Relaxed structures: C2/m Y2Si2O7(110) on P-1 CaGe2O5(10-1)

3 cells of Y2Si2O7(110) on 2 of CaGe2O5(10-1), with [1-10] along [010]; the film is strained by +1.6% and −3.1% in the plane and +1.0% along its normal. The learned potential PET-MAD placed the film on the substrate, for up to three pairs of terminations. DFT then relaxed up to 6 Å on each side of the interface, with the rest of the substrate held and the rest of the film rigid, and the same atoms of each slab alone.

The interface (16 Ca, 32 Ge, 164 O, 24 Si and 24 Y atoms), relaxed in r2SCAN+rVV10:
260
Lattice="5.5257 0 0 -1.1746 14.1361 0 0 0 53.76" pbc="T T F"
O 0.77 5.581 6.79
O 2.945 12.649 6.79
O 3.408 5.849 6.908
O 0.057 12.918 6.908
O 2.91 1.127 6.953
O -0.44 8.195 6.953
Ge 4.946 6.488 7.433
Ge 1.595 13.556 7.433
O 0.04 3.049 7.64
O 2.216 10.117 7.64
Ge 4.091 2.234 7.761
Ge 2.106 5.036 7.786
Ge 0.741 9.302 7.761
Ge 4.282 12.104 7.786
O 2.804 3.445 8.318
O -0.547 10.513 8.318
O 4.721 1.014 8.915
O 1.371 8.082 8.915
O 4.726 6.501 9.202
O 1.376 13.569 9.202
O 1.682 5.49 9.436
O 3.857 12.558 9.436
Ca 1.254 1.926 9.453
Ca 3.43 8.994 9.453
Ge 0.738 6.972 10.209
Ge 2.914 14.04 10.209
Ca 3.514 5.141 10.728
Ca 0.164 12.209 10.728
O 0.258 0.244 11.048
O 3.091 1.228 10.978
O 2.434 7.312 11.048
O -0.259 8.296 10.978
O 1.998 3.438 11.451
O 4.173 10.506 11.451
O 4.681 3.247 11.583
O 1.331 10.315 11.583
O 0.165 5.8 11.651
O 2.341 12.868 11.651
Ge 0.555 4.145 12.133
Ge 2.73 11.213 12.133
Ge 3.237 2.271 12.453
Ge -0.113 9.339 12.453
Ge 0.393 0.397 12.774
Ge 2.569 7.465 12.774
O 1.8 1.302 13.292
O 2.943 5.821 13.306
O 3.975 8.37 13.292
O -0.407 12.889 13.306
O 4.482 1.145 13.433
O 1.131 8.213 13.433
O 3.288 3.316 13.947
O 0.691 4.282 13.877
O -0.062 10.384 13.947
O 2.867 11.35 13.877
Ca -0.365 6.531 14.263
Ca 1.81 13.599 14.263
Ge 2.354 4.644 14.766
Ge 4.53 11.712 14.766
Ca 5.074 2.757 15.269
Ca 1.724 9.825 15.269
O 1.421 5.973 15.585
O 3.597 13.041 15.585
O 4.018 5.007 15.654
O 0.668 12.075 15.654
O 3.578 1.075 16.099
O 0.227 8.143 16.099
O 0.733 0.918 16.24
O 1.766 3.467 16.226
O 2.909 7.986 16.24
O 3.941 10.535 16.226
Ge 2.14 1.823 16.758
Ge 4.316 8.891 16.758
Ge 1.472 7.017 17.078
Ge 3.648 14.085 17.078
Ge 4.154 5.143 17.399
Ge 0.804 12.211 17.399
O 4.529 3.499 17.931
O 0.035 6.048 17.917
O 1.179 10.567 17.931
O 2.211 13.116 17.917
O 2.717 5.891 18.058
O -0.633 12.959 18.058
O 2.277 1.96 18.502
O 4.452 9.028 18.502
O 4.873 0.993 18.572
O 1.523 8.062 18.572
Ca 1.221 4.209 18.888
Ca 3.396 11.277 18.888
Ge 3.94 2.316 19.417
Ge 0.566 9.377 19.362
Ca 1.139 0.458 19.91
Ca 3.271 7.431 19.904
O 2.197 9.847 20.187
O -0.386 10.668 20.245
O 0.086 2.725 20.317
O 2.999 3.613 20.27
O 3.973 12.863 20.734
O 3.36 1.098 20.771
O 1.765 5.705 20.772
O -0.019 8.123 20.835
O 4.414 5.633 20.958
O 1.129 12.738 20.965
Ge 0.346 6.472 21.416
Ge 2.561 13.664 21.416
Ge -0.337 11.751 21.699
Ge 3.061 4.599 21.837
Ge 2.314 9.93 21.907
Ge 0.284 2.837 22.063
O 2.603 8.211 22.187
O 0.7 1.134 22.404
O 3.69 10.766 22.55
O 1.717 3.595 22.692
O 0.897 10.588 22.677
O 4.352 3.488 22.798
O 2.837 13.844 23.134
O 0.49 6.622 23.16
Ca -0.58 8.832 23.195
O 3.007 5.749 23.312
O -0.31 12.627 23.276
Ge 0.332 0.098 23.846
Ge 2.199 7.369 23.787
Ca 3.135 1.825 24.105
Ca 1.737 12.196 24.346
O 3.639 7.882 24.647
O 1.088 8.466 24.69
O 1.896 0.055 24.843
Ca 4.568 5.874 24.943
O 5.074 1.05 25.099
O 2.635 2.442 26.299
O 1.994 11.01 26.294
O 4.947 3.842 26.368
O 2.653 6.035 26.483
O 4.1 12.64 26.625
Y 0.813 9.136 26.738
Y 1.023 0.255 26.833
O -0.569 7.336 26.921
Y 1.412 4.405 27.098
Si 3.939 2.866 27.209
Si 2.786 12.013 27.317
Si 3.459 7.085 27.466
O 1.695 13.138 27.785
O 2.468 8.332 27.851
O 4.846 1.739 28.039
O 3.117 3.689 28.349
O 3.245 11.251 28.731
O 0.191 9.934 28.821
O 1.309 0.646 29.044
O 0.628 5.158 28.99
O 3.645 6.413 28.954
Si -0.039 1.342 29.598
Si 4.533 10.706 29.651
Si 4.981 5.966 29.814
Y 1.465 13.287 30.023
Y 1.853 8.655 30.093
Y 2.285 3.982 30.289
O 4.536 0.314 30.419
O 0.362 2.669 30.422
O 0.111 7.285 30.496
O -0.376 11.99 30.451
O 3.778 9.644 30.644
O 4.2 5.018 30.879
O 3.114 2.605 31.847
O 2.723 7.317 31.847
O 2.331 12.029 31.847
O 1.671 0.299 31.854
O 1.28 5.012 31.854
O 0.888 9.724 31.854
Y 5.047 3.657 32.289
Y 4.655 8.369 32.289
Y 4.264 13.081 32.289
Si 2.203 1.566 32.718
Si 1.812 6.278 32.718
Si 1.42 10.99 32.718
O 0.974 2.348 33.44
O 0.582 7.06 33.44
O 0.191 11.772 33.44
O 3.11 0.972 33.934
O 2.719 5.684 33.934
O 2.327 10.396 33.934
O 4.856 4.309 34.426
O 4.465 9.021 34.426
O 4.073 13.733 34.426
Si 4.02 0.379 35.15
Si 3.628 5.091 35.15
Si 3.237 9.803 35.15
Y 0.784 3.001 35.576
Y 0.392 7.713 35.576
Y 0.001 12.425 35.576
O 4.552 1.647 36.012
O 2.716 4.055 36.022
O 4.16 6.359 36.012
O 2.324 8.767 36.022
O 3.769 11.071 36.012
O 1.933 13.479 36.022
O 1.648 1.712 37.283
O -0.187 4.119 37.29
O 1.257 6.424 37.283
O -0.578 8.831 37.29
O 0.865 11.136 37.283
O -0.97 13.543 37.29
Y 3.581 2.764 37.725
Y 3.189 7.476 37.725
Y 2.798 12.188 37.725
Si 0.737 0.673 38.154
Si 0.345 5.385 38.154
Si -0.046 10.097 38.154
O 5.034 1.455 38.876
O 4.642 6.167 38.876
O 4.251 10.879 38.876
O 1.644 0.079 39.37
O 1.253 4.791 39.37
O 0.861 9.503 39.37
O 3.39 3.416 39.862
O 2.999 8.128 39.862
O 2.607 12.84 39.862
Si 2.162 4.198 40.586
Si 1.771 8.91 40.586
Si 1.379 13.622 40.586
Y 4.843 2.108 41.013
Y 4.452 6.82 41.013
Y 4.06 11.532 41.013
O 3.086 0.753 41.449
O 2.694 5.466 41.449
O 2.303 10.178 41.449
O 1.25 3.162 41.459
O 0.858 7.874 41.459
O 0.467 12.586 41.459
O 0.19 0.796 42.628
O -0.202 5.508 42.628
O -0.593 10.22 42.628
O 3.932 3.171 42.8
O 3.54 7.883 42.8
O 3.149 12.595 42.8
Y 2.112 1.841 43.16
Y 1.721 6.553 43.16
Y 1.329 11.265 43.16
Si 4.51 4.47 43.584
Si 4.119 9.182 43.584
Si 3.727 13.894 43.584
O 3.633 0.498 44.309
O 3.241 5.21 44.309
O 2.85 9.923 44.309
O 0.072 4.045 44.723
O -0.32 8.757 44.723
O -0.711 13.469 44.723
O 1.702 2.147 45.345
O 1.31 6.859 45.345
O 0.919 11.571 45.345
Si 0.619 3.195 46.04
Si 0.227 7.907 46.04
Si -0.164 12.619 46.04
Y 3.246 1.041 46.356
Y 2.854 5.753 46.356
Y 2.463 10.465 46.356
O 4.886 2.429 46.702
O 4.495 7.141 46.702
O 4.103 11.853 46.702
O 1.523 4.157 46.974
O 1.132 8.869 46.974
O 0.74 13.581 46.974

The strained slab of C2/m Y2Si2O7(110) alone (84 O, 24 Si and 24 Y atoms), relaxed in r2SCAN+rVV10:
132
Lattice="5.5257 0 0 -1.1746 14.1361 0 0 0 34.56" pbc="T T F"
O 2.852 1.627 6.979
O 2.468 6.328 6.981
O 2.078 11.039 6.979
O 5.035 3.305 7.261
O 4.631 8.028 7.261
O 4.244 12.736 7.267
Y 1.5 0.041 7.564
Y 1.123 4.738 7.562
Y 0.719 9.46 7.561
Si 3.751 2.582 7.915
Si 3.353 7.297 7.916
Si 2.961 12.008 7.917
O 2.683 3.663 8.58
O 2.273 8.372 8.572
O 1.881 13.086 8.567
O 4.257 1.748 9.259
O 3.856 6.477 9.27
O 3.457 11.191 9.276
O 1.113 0.568 9.612
O 0.714 5.278 9.603
O 0.319 9.994 9.604
Si 5.383 1.308 10.358
Si 4.99 6.022 10.355
Si 4.595 10.736 10.358
Y 2.267 3.938 10.77
Y 1.875 8.649 10.766
Y 1.486 13.357 10.765
O 0.451 2.606 11.132
O 0.064 7.315 11.134
O -0.33 12.028 11.135
O 4.578 0.264 11.314
O 4.187 4.977 11.314
O 3.794 9.688 11.315
O 1.686 0.308 12.481
O 3.129 2.614 12.474
O 1.295 5.021 12.481
O 2.738 7.326 12.474
O 0.903 9.733 12.481
O 2.346 12.038 12.474
Y 5.062 3.666 12.916
Y 4.67 8.378 12.916
Y 4.279 13.091 12.916
Si 2.218 1.575 13.345
Si 1.826 6.287 13.345
Si 1.435 10.999 13.345
O 0.989 2.357 14.067
O 0.597 7.069 14.067
O 0.206 11.781 14.067
O 3.125 0.981 14.561
O 2.734 5.693 14.561
O 2.342 10.405 14.561
O 4.871 4.318 15.053
O 4.479 9.03 15.053
O 4.088 13.742 15.053
Si 4.035 0.388 15.777
Si 3.643 5.1 15.777
Si 3.252 9.812 15.777
Y 0.799 3.01 16.203
Y 0.407 7.722 16.203
Y 0.016 12.434 16.203
O 4.567 1.656 16.64
O 2.731 4.064 16.649
O 4.175 6.368 16.64
O 2.339 8.776 16.649
O 3.784 11.08 16.64
O 1.948 13.488 16.649
O 1.663 1.72 17.91
O -0.172 4.128 17.917
O 1.272 6.433 17.91
O -0.563 8.839 17.917
O 0.88 11.145 17.91
O -0.955 13.552 17.917
Y 3.595 2.773 18.352
Y 3.204 7.485 18.352
Y 2.812 12.197 18.352
Si 0.752 0.682 18.781
Si 0.36 5.394 18.781
Si -0.031 10.106 18.781
O 5.048 1.464 19.503
O 4.657 6.176 19.503
O 4.266 10.888 19.503
O 1.659 0.088 19.997
O 1.268 4.8 19.997
O 0.876 9.512 19.997
O 3.405 3.425 20.49
O 3.013 8.137 20.49
O 2.622 12.849 20.49
Si 2.177 4.207 21.213
Si 1.786 8.919 21.213
Si 1.394 13.631 21.213
Y 4.858 2.117 21.64
Y 4.467 6.829 21.64
Y 4.075 11.541 21.64
O 3.101 0.762 22.076
O 1.265 3.171 22.086
O 2.709 5.475 22.076
O 0.873 7.883 22.086
O 2.317 10.187 22.076
O 0.482 12.595 22.086
O 0.205 0.805 23.255
O -0.187 5.517 23.255
O -0.578 10.229 23.255
O 3.947 3.18 23.427
O 3.555 7.892 23.427
O 3.164 12.604 23.427
Y 2.127 1.85 23.787
Y 1.736 6.562 23.787
Y 1.344 11.274 23.787
Si 4.525 4.479 24.212
Si 4.133 9.191 24.212
Si 3.742 13.903 24.212
O 3.648 0.507 24.936
O 3.256 5.22 24.936
O 2.865 9.932 24.936
O 0.087 4.054 25.35
O -0.305 8.766 25.35
O -0.697 13.478 25.35
O 1.717 2.156 25.972
O 1.325 6.868 25.972
O 0.934 11.58 25.972
Si 0.634 3.204 26.667
Si 0.242 7.916 26.667
Si -0.149 12.628 26.667
Y 3.26 1.05 26.983
Y 2.869 5.762 26.983
Y 2.478 10.474 26.983
O 4.901 2.438 27.329
O 4.51 7.15 27.329
O 4.118 11.862 27.329
O 1.538 4.166 27.601
O 1.147 8.878 27.601
O 0.755 13.59 27.601

The interface (16 Ca, 32 Ge, 164 O, 24 Si and 24 Y atoms), relaxed in r2SCAN+rVV10:
260
Lattice="5.5257 0 0 -1.1746 14.1361 0 0 0 53.76" pbc="T T F"
O 0.778 1.974 6.99
O 2.954 9.043 6.99
O 3.217 0.738 7.194
O -0.134 7.806 7.194
Ca -0.159 3.921 7.511
Ca 2.017 10.989 7.511
Ge 2.259 1.95 7.972
Ge 4.435 9.018 7.972
Ca 5.125 0.457 8.209
Ca 1.775 7.525 8.209
O 1.735 3.626 8.589
O 3.91 10.694 8.589
O 4.153 2.581 8.761
O 0.803 9.649 8.761
O 0.393 5.723 9.127
O 2.569 12.791 9.127
O 3.092 5.636 9.23
O -0.258 12.704 9.23
O 1.832 1.094 9.567
O 4.008 8.162 9.567
Ge 4.49 6.472 9.849
Ge 1.14 13.54 9.849
Ge 1.704 4.631 10.13
Ge 3.88 11.699 10.13
Ge 4.352 2.732 10.485
Ge 1.002 9.8 10.485
O 0.278 3.61 10.938
O 2.454 10.678 10.938
O 4.674 1.099 11.049
O 1.323 8.167 11.049
O 2.941 3.534 11.137
O -0.409 10.602 11.137
O 1.728 5.671 11.62
O 4.657 6.535 11.589
O 3.904 12.739 11.62
O 1.307 13.603 11.589
Ca 1.41 1.787 11.958
Ca 3.586 8.855 11.958
Ge 0.769 6.966 12.47
Ge 2.944 14.034 12.47
Ca 3.489 5.08 12.973
Ca 0.138 12.148 12.973
O 3.186 1.227 13.289
O -0.165 8.295 13.289
O 0.257 0.261 13.359
O 2.432 7.329 13.359
O 1.992 3.397 13.803
O 4.167 10.466 13.803
O 4.674 3.24 13.944
O 0.18 5.789 13.931
O 1.323 10.308 13.944
O 2.356 12.857 13.931
Ge 0.555 4.145 14.462
Ge 2.73 11.213 14.462
Ge 3.237 2.271 14.783
Ge -0.113 9.339 14.783
Ge 0.393 0.397 15.103
Ge 2.569 7.465 15.103
O 1.8 1.302 15.621
O 2.943 5.821 15.635
O 3.975 8.37 15.621
O -0.407 12.889 15.635
O 4.482 1.145 15.763
O 1.131 8.213 15.763
O 0.691 4.282 16.207
O 2.867 11.35 16.207
O 3.288 3.316 16.276
O -0.062 10.384 16.276
Ca -0.365 6.531 16.593
Ca 1.81 13.599 16.593
Ge 2.354 4.644 17.095
Ge 4.53 11.712 17.095
Ca 5.074 2.757 17.598
Ca 1.724 9.825 17.598
O 1.421 5.973 17.914
O 3.597 13.041 17.914
O 4.018 5.007 17.984
O 0.668 12.075 17.984
O 3.578 1.075 18.428
O 0.227 8.143 18.428
O 0.733 0.918 18.569
O 1.766 3.467 18.556
O 2.909 7.986 18.569
O 3.941 10.535 18.556
Ge 2.14 1.823 19.087
Ge 4.316 8.891 19.087
Ge 1.472 7.017 19.408
Ge 3.648 14.085 19.408
Ge 4.132 5.109 19.723
Ge 0.809 12.198 19.718
O 4.534 3.446 20.147
O 1.171 10.544 20.203
O -0.011 6.05 20.253
O 2.213 13.09 20.277
O 2.698 5.873 20.387
O -0.62 12.929 20.407
O 2.294 1.913 20.828
O 4.44 9.079 20.827
O 4.968 0.971 20.917
O 1.531 8.05 20.877
Ca 1.155 4.17 21.14
Ca 3.446 11.301 21.201
Ge 3.983 2.295 21.704
Ge 0.58 9.378 21.66
Ca 3.357 7.432 22.176
Ca 1.29 0.292 22.33
O 3.033 3.802 22.292
O 2.251 9.783 22.473
O -0.177 10.872 22.51
O -0.047 2.953 22.626
O 3.346 1.131 23.05
O -0.076 8.212 23.051
O 1.79 5.967 23.282
O 4.018 12.744 23.534
O 4.436 5.875 23.596
Ge 3.057 4.643 23.819
Ge 0.418 6.836 24.054
Ge 4.151 0.027 24.234
O 0.182 0.995 24.247
Ge 2.231 9.751 24.186
Ge -0.586 11.339 24.226
Ge 0.047 2.8 24.429
O 1.494 13.214 24.49
O 1.471 3.909 24.648
O 3.838 10.046 24.731
O 1.998 8.109 24.765
O 3.98 3.513 24.939
O 0.926 10.606 25.004
O 0.036 6.954 25.892
O -0.805 11.979 26.124
O 4.071 0.401 26.209
O 0.387 2.424 26.293
O 3.325 5.584 26.584
Y 1.217 12.885 26.619
Y 2.159 3.791 26.727
Y 1.301 8.747 26.767
Si 5.212 1.201 27.099
Si 4.764 6.058 27.076
O 2.523 10.664 27.073
Si 4.096 10.959 27.272
O 0.363 5.019 27.644
O -0.391 9.752 27.649
O 0.875 0.258 27.672
O 4.453 1.943 28.355
O 4.469 7.043 28.39
O 1.963 8.164 28.747
O 4.185 11.793 28.698
O 1.705 12.93 28.805
O 2.264 3.365 28.863
Si 3.541 2.618 29.55
Si 3.251 7.436 29.462
Si 2.869 12.171 29.638
Y 1.216 0.015 29.909
Y 0.813 4.802 29.89
Y 0.395 9.549 29.935
O 2.684 6.114 30.223
O 2.228 10.842 30.316
O 2.948 1.379 30.39
O 4.435 3.698 30.379
O 4.025 8.484 30.444
O 3.663 13.167 30.634
O 0.332 1.4 31.639
O 1.775 3.705 31.647
O -0.06 6.112 31.639
O 1.384 8.417 31.647
O -0.451 10.824 31.639
O 0.992 13.129 31.647
Y 3.925 0.347 32.082
Y 3.534 5.059 32.082
Y 3.142 9.771 32.082
Si 1.243 2.439 32.511
Si 0.852 7.151 32.511
Si 0.46 11.863 32.511
O 2.472 1.657 33.233
O 2.081 6.369 33.233
O 1.689 11.081 33.233
O 0.336 3.033 33.727
O -0.055 7.745 33.727
O -0.447 12.457 33.727
O 3.724 4.408 34.219
O 3.333 9.12 34.219
O 2.941 13.832 34.219
Si 4.952 3.626 34.943
Si 4.561 8.338 34.943
Si 4.169 13.05 34.943
Y 2.663 1.004 35.369
Y 2.271 5.716 35.369
Y 1.879 10.428 35.369
O 4.42 2.358 35.805
O 0.339 4.662 35.815
O 4.029 7.07 35.805
O -0.053 9.374 35.815
O 3.637 11.782 35.805
O -0.444 14.086 35.815
O 1.798 2.293 37.076
O 3.241 4.598 37.083
O 1.407 7.005 37.076
O 2.85 9.31 37.083
O 1.015 11.717 37.076
O 2.458 14.022 37.083
Y 5.391 1.24 37.518
Y 5 5.952 37.518
Y 4.608 10.665 37.518
Si 2.709 3.332 37.947
Si 2.318 8.044 37.947
Si 1.926 12.756 37.947
O 3.938 2.55 38.669
O 3.547 7.262 38.669
O 3.155 11.974 38.669
O 1.802 3.926 39.163
O 1.411 8.638 39.163
O 1.019 13.35 39.163
O 0.056 0.589 39.655
O -0.335 5.301 39.655
O -0.727 10.013 39.655
Si 0.893 4.519 40.379
Si 0.501 9.231 40.379
Si 0.11 13.943 40.379
Y 4.129 1.897 40.805
Y 3.737 6.609 40.805
Y 3.346 11.321 40.805
O 0.361 3.251 41.242
O -0.031 7.963 41.242
O -0.422 12.675 41.242
O 2.197 0.843 41.251
O 1.805 5.555 41.251
O 1.414 10.267 41.251
O 3.256 3.208 42.421
O 2.865 7.92 42.421
O 2.473 12.633 42.421
O 5.04 0.833 42.592
O 4.649 5.545 42.592
O 4.257 10.257 42.592
Y 1.334 2.164 42.953
Y 0.943 6.876 42.953
Y 0.551 11.588 42.953
Si 4.07 4.247 43.377
Si 3.679 8.959 43.377
Si 3.287 13.671 43.377
O -0.186 3.506 44.102
O -0.578 8.218 44.102
O -0.969 12.93 44.102
O 2.983 4.672 44.516
O 2.592 9.384 44.516
O 2.2 14.096 44.516
O 1.744 1.858 45.138
O 1.353 6.57 45.138
O 0.961 11.282 45.138
Si 2.827 0.81 45.833
Si 2.436 5.522 45.833
Si 2.044 10.234 45.833
Y 0.201 2.964 46.149
Y -0.191 7.676 46.149
Y -0.582 12.388 46.149
O 4.086 1.575 46.494
O 3.694 6.287 46.494
O 3.303 10.999 46.494
O 1.532 4.56 46.767
O 1.14 9.272 46.767
O 0.749 13.984 46.767
